Relaxed point defects in Zr2Ga3 (Fdd2)

Each is one defect in a periodic cell, named by the atoms that it adds and removes. Nearby atoms may have rearranged, and its site needn't be the most stable one. Unless it was free, the lattice is the bulk crystal's, which may come from another functional.

One Zr vacancy (Ga36Zr23), relaxed in PBEsol:
59
Lattice="9.3925 0 0 0 6.831 8.2058 0 -6.831 8.2058" pbc="T T T"
Ga 0.042 0.032 0.799
Zr 6.391 -0.716 1.367
Zr 3.014 0.696 1.368
Ga 8.737 -1.619 2.785
Ga 0.67 1.614 2.81
Ga 4.695 0.018 3.476
Zr 1.68 -0.697 4.077
Zr 7.734 0.708 4.085
Ga 3.003 1.926 4.102
Ga 6.391 -1.835 4.16
Ga 2.353 -3.422 4.865
Ga 7.045 3.404 4.877
Zr 5.341 -4.114 5.489
Zr 8.728 -2.705 5.46
Ga 4.028 -1.56 5.513
Ga 5.351 1.563 5.523
Zr 0.66 2.69 5.479
Zr 4.06 4.143 5.475
Ga 0.029 -0.022 6.224
Zr 3.012 0.701 6.845
Zr 6.393 -0.735 6.854
Ga 7.703 1.801 6.905
Ga 6.404 5.027 6.896
Ga 2.873 -4.964 6.987
Ga 1.682 -1.929 6.952
Ga 7 -3.413 7.622
Ga 2.36 3.404 7.56
Zr 4.091 -2.672 8.196
Zr 5.364 2.704 8.198
Zr 8.736 4.12 8.203
Ga 5.329 -5.241 8.255
Ga 8.78 -1.616 8.258
Ga 0.651 1.589 8.263
Ga 4.044 5.242 8.261
Ga 4.705 0.013 8.975
Ga 7.701 -5.02 9.608
Ga 6.41 -1.823 9.634
Zr 1.687 -0.676 9.573
Zr 7.711 0.707 9.589
Ga 3.011 1.848 9.634
Ga 1.699 4.967 9.616
Ga 2.08 -3.437 9.924
Ga 7.042 3.404 10.314
Zr 5.386 -4.13 10.929
Zr 8.719 -2.702 10.976
Ga 3.993 -1.661 10.982
Ga 5.342 1.579 11.015
Zr 0.656 2.685 10.953
Zr 4.034 4.138 10.958
Ga 0.012 -0.015 11.714
Ga 1.717 -1.908 12.32
Zr 6.401 -0.728 12.303
Zr 2.996 0.689 12.323
Ga 7.685 1.816 12.372
Ga 8.748 -1.595 13.733
Ga 0.642 1.573 13.765
Ga 4.686 0.024 14.425
Zr 1.692 -0.73 15.038
Zr 7.727 0.715 15.055

One Ga vacancy (Ga35Zr24), relaxed in PBEsol:
59
Lattice="9.3925 0 0 0 6.831 8.2058 0 -6.831 8.2058" pbc="T T T"
Ga 0.018 0.044 0.889
Zr 6.393 -0.712 1.365
Zr 2.977 0.724 1.406
Ga 8.751 -1.614 2.787
Ga 4.714 0.005 3.484
Zr 7.76 0.723 4.037
Zr 1.679 -0.723 4.073
Ga 2.978 1.814 4.136
Ga 6.405 -1.816 4.161
Ga 7.097 3.404 4.84
Ga 2.341 -3.415 4.852
Zr 0.685 2.709 5.448
Zr 5.351 -4.122 5.475
Zr 8.741 -2.705 5.477
Ga 4.037 -1.578 5.53
Ga 5.369 1.591 5.506
Zr 4.04 4.125 5.476
Ga 0.008 0.013 6.17
Zr 6.383 -0.707 6.841
Zr 3.019 0.728 6.83
Ga 3.005 -5 6.903
Ga 1.692 -1.812 6.886
Ga 7.707 1.825 6.885
Ga 6.388 4.994 6.889
Ga 7.036 -3.414 7.585
Ga 2.332 3.426 7.574
Zr 0.655 -4.116 8.198
Zr 4.013 -2.711 8.229
Ga 8.737 -1.565 8.241
Zr 5.352 2.699 8.202
Zr 8.73 4.125 8.194
Ga 5.347 -5.25 8.283
Ga 0.652 1.577 8.252
Ga 4.033 5.262 8.269
Ga 4.681 -0.008 8.963
Ga 7.734 -4.979 9.627
Ga 6.384 -1.829 9.624
Zr 1.687 -0.718 9.582
Zr 7.7 0.714 9.575
Ga 3.001 1.842 9.628
Ga 1.685 4.999 9.637
Ga 7.044 3.415 10.314
Ga 2.24 -3.48 10.407
Zr 5.374 -4.127 10.945
Zr 8.729 -2.684 10.925
Zr 0.658 2.683 10.939
Ga 4.017 -1.625 10.996
Ga 5.351 1.583 11
Zr 4.039 4.132 10.955
Ga 9.384 0 11.68
Zr 6.382 -0.727 12.301
Zr 3.009 0.711 12.315
Ga 1.693 -1.813 12.385
Ga 7.694 1.829 12.378
Ga 8.745 -1.575 13.732
Ga 0.652 1.582 13.737
Ga 4.707 0.006 14.423
Zr 1.663 -0.695 15.086
Zr 7.716 0.697 15.074
